Relaxed structures: Fm-3m KCl(100) on P42/mnm GeO2(100)

2 cells of KCl(100) on 3 of GeO2(100), with [011] along [010]; the film is strained by −0.3% and −2.3% in the plane and +0.5% along its normal. The learned potential PET-MAD placed the film on the substrate, for up to three pairs of terminations. DFT then relaxed up to 6 Å on each side of the interface, with the rest of the substrate held and the rest of the film rigid, and the same atoms of each slab alone.

The interface (12 Cl, 24 Ge, 12 K and 48 O atoms), relaxed in r2SCAN+rVV10:
96
Lattice="0 4.3996 0 -8.6258 0 0 0 0 50.4" pbc="T T F"
O -5.751 1.603 7.375
O -2.876 1.603 7.375
O -0.001 1.603 7.375
Ge -7.189 2.125 8.347
Ge -4.314 2.125 8.347
Ge -1.438 2.125 8.347
O -5.75 3.203 9.117
O -2.875 3.203 9.117
O 0 3.203 9.117
O -7.188 0.923 9.731
O -4.313 0.923 9.731
O -1.438 0.923 9.731
Ge -5.75 0.002 10.546
Ge -2.875 0.002 10.546
Ge 0 0.002 10.546
O -7.188 3.545 11.39
O -4.312 3.545 11.39
O -1.437 3.545 11.39
O -5.751 1.345 11.897
O -2.875 1.345 11.897
O 0 1.345 11.897
Ge -7.188 2.2 12.748
Ge -4.313 2.2 12.748
Ge -1.438 2.2 12.748
O -5.751 3.055 13.604
O -2.875 3.055 13.604
O 0 3.055 13.604
O -7.188 0.856 14.092
O -4.313 0.856 14.092
O -1.438 0.856 14.092
Ge -5.751 0 14.948
Ge -2.875 0 14.948
Ge 0 0 14.948
O -7.188 3.544 15.804
O -4.313 3.544 15.804
O -1.438 3.544 15.804
O -5.751 1.344 16.292
O -2.875 1.344 16.292
O 0 1.344 16.292
Ge -7.188 2.2 17.148
Ge -4.313 2.2 17.148
Ge -1.438 2.2 17.148
O -5.751 3.055 18.004
O -2.875 3.055 18.004
O 0 3.055 18.004
O -7.188 0.856 18.492
O -4.313 0.856 18.492
O -1.438 0.856 18.492
Ge -5.751 0 19.348
Ge -2.875 0 19.348
Ge 0 0 19.348
O -7.191 3.539 20.189
O -4.31 3.538 20.188
O -1.438 3.54 20.195
O -5.751 1.335 20.703
O -2.871 1.341 20.709
O -0.004 1.34 20.71
Ge -7.193 2.202 21.544
Ge -4.309 2.202 21.544
Ge -1.438 2.204 21.564
O -5.751 3.123 22.331
O -2.875 3.126 22.365
O -0.001 3.126 22.365
O -7.188 1.003 22.974
O -4.313 1.003 22.974
O -1.438 0.999 22.996
Ge -5.75 4.326 23.702
Ge -8.618 4.322 23.766
Ge -2.883 4.322 23.764
O -7.162 3.742 24.673
O -4.339 3.742 24.672
O -1.438 3.761 24.709
Cl -7.95 1.319 27.184
Cl -3.572 1.319 27.189
K -5.76 3.496 27.219
K -1.448 3.499 27.387
K -7.912 1.306 30.367
K -3.611 1.306 30.368
Cl -5.762 3.506 30.356
Cl -1.448 3.506 30.436
Cl -7.918 1.305 33.51
Cl -3.605 1.305 33.51
K -5.762 3.505 33.51
K -1.449 3.505 33.51
K -7.918 1.305 36.646
K -3.605 1.305 36.646
Cl -5.762 3.505 36.646
Cl -1.449 3.505 36.646
Cl -7.915 1.309 39.779
Cl -3.602 1.309 39.779
K -5.755 3.51 39.778
K -1.442 3.51 39.778
K -7.919 1.307 42.882
K -3.606 1.307 42.882
Cl -5.763 3.507 42.906
Cl -1.451 3.507 42.906

The strained slab of Fm-3m KCl(100) alone (12 Cl and 12 K atoms), relaxed in r2SCAN+rVV10:
24
Lattice="0 4.3996 0 -8.6258 0 0 0 0 28.8" pbc="T T F"
Cl -7.924 1.304 6.576
Cl -3.611 1.304 6.575
K -5.767 3.504 6.597
K -1.453 3.504 6.601
K -7.921 1.3 9.699
K -3.609 1.301 9.698
Cl -5.766 3.5 9.701
Cl -1.454 3.5 9.703
Cl -7.923 1.3 12.829
Cl -3.61 1.3 12.829
K -5.766 3.5 12.829
K -1.454 3.5 12.829
K -7.923 1.3 15.966
K -3.61 1.3 15.966
Cl -5.766 3.5 15.966
Cl -1.454 3.5 15.966
Cl -7.919 1.305 19.098
Cl -3.606 1.305 19.098
K -5.76 3.505 19.098
K -1.447 3.505 19.098
K -7.923 1.302 22.201
K -3.61 1.302 22.201
Cl -5.768 3.502 22.225
Cl -1.455 3.502 22.225
